Relaxed surfaces of W2CoB2 (P4/mbm)

Miller indices refer to the conventional cell with roughly a = 5.7 Å, c = 3.2 Å. A slab's termination, or an adsorbate's site, needn't be the most stable one. Unless it was free, the lattice is the bulk crystal's, which may come from another functional.

A (201) slab (20 B, 10 Co and 20 W atoms), relaxed in r2SCAN:
50
Lattice="5.6523 0 0 0 8.5524 0 0 0 24.1949" pbc="T T F"
B 3.557 3.093 7.402
B 4.922 7.369 7.402
W 3.873 0.863 7.686
W 4.605 5.139 7.686
B 2.056 2.305 7.878
B 0.77 6.581 7.878
Co 5.625 2.791 7.968
Co 2.853 7.067 7.968
W 0.946 0.304 8.174
W 1.88 4.58 8.174
B 4.944 0.952 9.589
B 3.535 5.228 9.589
W 3.752 2.882 9.698
W 4.726 7.159 9.698
Co 2.854 0.332 9.949
Co 5.625 4.609 9.949
W 1.071 2.365 10.226
W 1.755 6.641 10.226
B 0.664 0.124 10.43
B 2.162 4.4 10.43
B 4.991 3.356 11.628
B 3.487 7.632 11.628
W 4.655 1.081 11.804
W 3.824 5.357 11.804
Co 2.826 2.949 12.097
Co 0 7.225 12.097
W 1.829 0.541 12.391
W 0.997 4.817 12.391
B 0.661 2.543 12.567
B 2.165 6.819 12.567
B 3.49 1.498 13.765
B 4.988 5.774 13.765
W 4.581 3.533 13.969
W 3.898 7.81 13.969
Co 0.027 1.29 14.246
Co 2.799 5.566 14.246
W 1.9 3.016 14.497
W 0.926 7.292 14.497
B 2.117 0.67 14.606
B 0.709 4.946 14.606
W 3.772 1.318 16.021
W 4.706 5.594 16.021
Co 0.027 3.108 16.227
Co 2.799 7.384 16.227
B 3.596 3.593 16.317
B 4.882 7.869 16.317
W 1.047 0.759 16.509
W 1.779 5.035 16.509
B 2.095 2.806 16.793
B 0.731 7.082 16.793

A (100) slab (24 B, 12 Co and 24 W atoms), relaxed in r2SCAN:
60
Lattice="5.6523 0 0 0 6.4184 0 0 0 31.6968" pbc="T T F"
Co 3.002 0 7.745
B 5.035 0 8.269
B 5.262 3.209 8.279
W 0.995 1.51 8.458
W 0.995 4.908 8.458
W 3.901 1.761 9.184
W 3.901 4.658 9.184
B 2.195 0 9.586
B 2.134 3.209 9.599
Co 5.515 0 10.309
Co 0.18 3.209 10.283
B 3.551 0 10.907
B 3.362 3.209 10.931
W 1.824 1.508 11.228
W 1.824 4.911 11.228
W 4.631 1.709 12.051
W 4.631 4.709 12.051
B 0.555 0 12.363
B 0.707 3.209 12.406
Co 2.691 3.209 13.002
Co 2.95 0 13.054
B 4.954 0 13.689
B 5.118 3.209 13.742
W 1.019 1.504 14.047
W 1.019 4.915 14.047
W 3.842 1.697 14.846
W 3.842 4.721 14.846
B 2.283 0 15.161
B 2.131 3.209 15.198
Co 0.132 3.209 15.808
Co 5.52 0 15.889
B 3.521 0 16.499
B 3.37 3.209 16.536
W 1.81 1.512 16.851
W 1.81 4.906 16.851
W 4.633 1.706 17.65
W 4.633 4.713 17.65
B 0.534 0 17.955
B 0.698 3.209 18.007
Co 2.702 3.209 18.643
Co 2.961 0 18.695
B 4.945 0 19.291
B 5.098 3.209 19.334
W 1.021 1.5 19.646
W 1.021 4.918 19.646
W 3.828 1.702 20.469
W 3.828 4.717 20.469
B 2.29 0 20.766
B 2.101 3.209 20.79
Co 5.472 0 21.414
Co 0.137 3.209 21.388
B 3.518 0 22.098
B 3.457 3.209 22.11
W 1.751 1.448 22.513
W 1.751 4.97 22.513
W 4.658 1.699 23.239
W 4.658 4.719 23.239
B 0.391 0 23.418
B 0.617 3.209 23.428
Co 2.65 3.209 23.952

A (211) slab (24 B, 12 Co and 24 W atoms), relaxed in r2SCAN with the first 22 atoms held:
60
Lattice="6.4998 0 0 3.3308 7.9436 0 0 0 26.0172" pbc="T T F"
Co 8.246 5.883 10.704
W 3.419 3.963 11.342
B 3.893 1.675 11.386
B 4.767 7.548 11.47
W 5.701 0.269 11.623
Co 5.788 2.891 11.697
W 5.876 5.514 11.771
B 3.641 6.178 11.924
B 7.683 4.108 12.008
W 1.658 1.82 12.053
Co 6.662 7.844 12.69
W 8.334 5.923 13.327
B 2.309 3.636 13.372
B 6.351 1.565 13.455
W 4.116 2.23 13.609
Co 4.204 4.852 13.683
W 4.292 7.475 13.757
B 5.226 0.196 13.91
W 6.574 3.781 14.038
B 6.099 6.069 13.994
Co 1.746 1.861 14.676
W 6.749 7.884 15.313
B 3.944 5.818 7.435
B 7.954 3.651 7.542
W 0.107 0.077 7.593
B 6.842 2.363 7.758
W 5.762 4.396 7.796
Co 5.769 6.928 7.769
B 4.279 0.105 7.995
W 2.467 1.611 7.958
W 8.172 5.845 8.11
Co 3.338 3.998 8.435
W 5.042 1.994 9.163
B 8.769 7.668 9.446
B 6.376 5.576 9.568
W 4.127 6.254 9.654
Co 0.853 0.906 9.812
W 7.503 3.525 9.8
B 2.788 2.153 10.047
B 5.264 4.2 9.962
W 6.578 7.826 10.072
B 7.234 5.621 15.34
B 4.723 3.511 15.436
W 2.49 4.225 15.626
Co 9.169 6.862 15.594
W 5.879 1.507 15.731
B 3.6 2.156 15.824
B 1.2 0.024 15.942
W 4.972 5.701 15.998
Co 6.622 3.739 17.098
W 1.808 1.836 17.262
W 7.55 6.082 17.49
B 5.746 7.58 17.539
Co 4.232 0.781 17.605
W 4.229 3.315 17.638
W 3.425 7.572 17.831
B 2.019 4.013 17.879
B 6.044 1.827 17.957
B 3.122 5.29 17.999
Co 5.161 5.635 18.272

A (301) slab (28 B, 14 Co and 28 W atoms), relaxed in r2SCAN with the first 25 atoms held:
70
Lattice="5.6523 0 0 0 11.1642 0 0 0 26.053" pbc="T T F"
B 2.179 7.975 11.117
W 1.012 6 11.311
W 4.64 2.208 11.432
Co 2.826 4.104 11.372
B 3.473 0.233 11.626
B 0.647 3.777 11.93
W 1.814 1.802 12.124
W 3.838 9.174 12.244
Co 0 11.07 12.184
B 5.005 7.199 12.438
B 2.179 10.742 12.742
W 1.012 8.768 12.936
Co 2.826 6.872 12.996
W 4.64 4.976 13.057
B 3.473 3.001 13.251
B 0.647 6.544 13.554
W 1.814 4.569 13.748
Co 0 2.673 13.809
W 3.838 0.777 13.869
B 5.005 9.967 14.063
B 2.179 2.346 14.367
W 1.012 0.371 14.561
Co 2.826 9.639 14.621
W 4.64 7.743 14.681
B 3.473 5.768 14.876
W 3.845 0.783 7.596
B 4.981 10.04 7.584
B 2.33 2.323 8.025
W 0.99 0.565 8.127
Co 2.922 9.757 8.089
W 4.69 7.915 8.336
B 0.824 9.431 8.27
B 3.57 5.906 8.427
W 1.822 7.48 8.913
W 3.78 3.689 9.021
Co 5.611 5.538 8.987
B 4.998 1.686 9.237
B 2.081 5.247 9.162
W 1.02 3.233 9.579
Co 2.844 1.305 9.845
W 4.647 10.558 9.83
B 3.498 8.613 10.058
B 0.644 1.011 10.305
W 1.79 10.149 10.409
W 3.809 6.38 10.649
Co 5.616 8.25 10.652
B 4.979 4.42 10.83
B 0.674 9.32 15.17
Co 0.031 5.479 15.343
W 1.831 7.362 15.354
W 3.853 3.583 15.573
B 4.996 1.574 15.683
B 2.157 5.125 15.936
Co 2.797 1.245 16.191
W 1.007 3.177 16.162
W 4.614 10.479 16.329
B 0.655 0.906 16.726
B 3.595 8.463 16.851
W 1.901 10.028 17.01
W 3.839 6.238 17.086
Co 0.057 8.222 17.08
B 2.112 7.81 17.571
B 4.849 4.307 17.736
W 0.967 5.82 17.663
W 4.648 2.054 17.869
Co 2.736 3.96 17.897
B 3.414 0.23 18.017
W 1.783 1.705 18.44
B 0.695 3.665 18.405
Co 0.078 10.974 18.463

A (211) slab (48 B, 24 Co and 48 W atoms), relaxed in r2SCAN:
120
Lattice="8.6137 0 0 3.5869 11.9884 0 0 0 26.6545" pbc="T T F"
Co 0.096 0.128 7.771
B 3.244 2.39 8.039
B 4.799 10.373 8.017
B 8.863 3.886 8.141
B 9.368 8.403 8.065
B 6.4 9.825 8.142
W 5.054 3.714 8.241
W 11.198 9.751 8.209
W 2.606 0.158 8.398
Co 4.945 1.13 8.384
B 7.254 4.407 8.35
W 8.718 6.169 8.409
Co 2.445 7.14 8.401
B 10.3 11.894 8.483
W 7.359 2.155 8.575
B 4.175 5.896 8.618
W 4.878 8.16 8.571
W 2.366 4.492 8.699
W 8.497 10.498 8.744
Co 1.282 2.227 8.888
Co 7.424 8.241 8.994
W 6.204 5.919 9.756
B 4.26 4.66 10.078
B 10.403 10.641 10.094
W 3.733 11.927 10.051
B 3.932 0.027 10.219
B 10.025 6.037 10.194
W 3.678 2.366 10.258
W 9.769 8.377 10.292
W 8.589 4.192 10.408
Co 3.543 9.376 10.449
W 6.02 10.197 10.388
Co 6.099 3.412 10.518
B 2.261 0.542 10.601
B 8.325 6.532 10.564
W 6.061 0.752 10.687
B 7.947 2.057 10.705
W 3.549 6.742 10.711
B 5.417 8.052 10.673
Co 2.436 4.413 11.227
Co 8.493 10.444 11.273
W 1.284 2.147 11.922
W 7.368 8.162 11.877
B 7.95 0.851 12.044
B 5.495 6.813 11.954
B 5.108 2.309 12.103
B 2.58 8.296 12.109
Co 7.271 5.517 12.205
W 4.827 4.656 12.299
W 10.938 10.632 12.295
W 9.733 6.463 12.415
Co 4.837 11.527 12.394
W 3.663 0.502 12.468
B 3.41 2.818 12.522
B 9.487 8.799 12.555
B 9.116 4.265 12.654
W 4.714 8.92 12.719
B 6.608 10.275 12.655
W 7.239 2.937 12.761
Co 6.127 0.66 13.315
Co 3.56 6.662 13.339
W 2.448 4.386 13.894
W 8.56 10.391 13.936
B 9.185 3.057 14.001
B 6.666 9.036 13.999
B 6.277 4.504 14.133
B 3.788 10.512 14.1
W 8.568 0.86 14.239
W 6.024 6.821 14.187
Co 8.438 7.785 14.261
Co 2.417 1.805 14.45
W 4.86 2.667 14.356
W 10.95 8.679 14.359
B 10.694 11.015 14.545
B 4.579 5.014 14.552
B 10.351 6.472 14.611
B 4.192 0.509 14.7
W 8.403 5.176 14.732
W 5.906 11.15 14.777
Co 7.251 2.91 15.428
Co 4.782 8.867 15.381
W 6.138 0.581 15.943
B 1.74 5.266 15.95
W 3.627 6.57 15.967
B 7.857 11.259 15.982
B 1.362 0.79 16.091
Co 3.588 3.91 16.136
B 7.426 6.781 16.053
W 1.098 3.131 16.247
Co 9.731 9.935 16.205
W 7.255 9.114 16.266
W 6.009 4.957 16.396
B 5.755 7.296 16.436
W 3.505 10.934 16.362
B 8.276 1.285 16.461
B 5.428 2.663 16.576
W 9.541 7.384 16.603
B 2.871 8.67 16.56
W 3.483 1.403 16.899
Co 5.85 11.07 17.66
Co 8.405 5.096 17.767
W 4.777 8.813 17.911
B 5.512 1.427 18.037
W 7.321 2.831 17.955
W 2.328 5.168 18.079
W 8.396 11.151 18.084
W 0.969 1.154 18.246
B 2.974 7.418 18.172
Co 7.242 0.183 18.253
B 2.433 2.915 18.304
Co 4.742 6.193 18.27
W 7.081 7.165 18.257
W 4.633 3.609 18.413
W 10.69 9.56 18.445
B 9.438 3.437 18.514
B 6.874 9.486 18.512
B 6.443 4.933 18.615
B 8.475 8.938 18.638
B 3.906 10.908 18.589
Co 9.591 7.195 18.883
